Relaxed structures: MoTe2 on WSeS

In the stack, the two sheets are strained by up to about 3% to share a cell.

The stack (Mo7S9Se9Te14W9), relaxed in r2SCAN+rVV10:
48
Lattice="9.5441 0 0 -4.772 8.2654 0 0 0 24.4575" pbc="T T F"
Se -0.001 1.837 6.978
Se 3.18 1.837 6.979
Se 6.363 1.836 6.98
Se -1.59 4.592 6.979
Se 1.59 4.592 6.979
Se 4.773 4.592 6.978
Se -3.181 7.347 6.977
Se 0 7.347 6.979
Se 3.181 7.346 6.977
W 3.183 0.002 8.701
W 6.362 -0.001 8.702
W 9.543 0 8.697
W 1.59 2.756 8.702
W 4.772 2.755 8.702
W 7.952 2.756 8.702
W -3.179 5.511 8.7
W 0.001 5.511 8.702
W 3.182 5.507 8.7
S -0.005 1.835 10.249
S 3.183 7.342 10.245
S -3.183 7.351 10.242
S 3.18 1.839 10.255
S 6.361 1.835 10.256
S -1.588 4.595 10.255
S 1.591 4.591 10.256
S 4.777 4.592 10.251
S 0 7.346 10.256
Te 4.402 0.957 13.884
Te 0.997 2.14 13.887
Te 7.126 3.317 13.885
Te 3.715 4.499 13.887
Te 0.309 5.68 13.884
Te -3.098 6.856 13.893
Te 3.035 8.047 13.891
Mo 0.31 0.171 15.662
Mo 6.445 1.352 15.664
Mo 3.038 2.531 15.663
Mo -0.372 3.713 15.661
Mo 5.763 4.891 15.663
Mo 2.354 6.074 15.662
Mo -1.052 7.255 15.662
Te 4.4 0.957 17.436
Te 0.992 2.138 17.436
Te 7.128 3.319 17.436
Te 3.718 4.5 17.436
Te 0.31 5.68 17.435
Te -3.099 6.861 17.436
Te 3.037 8.042 17.436
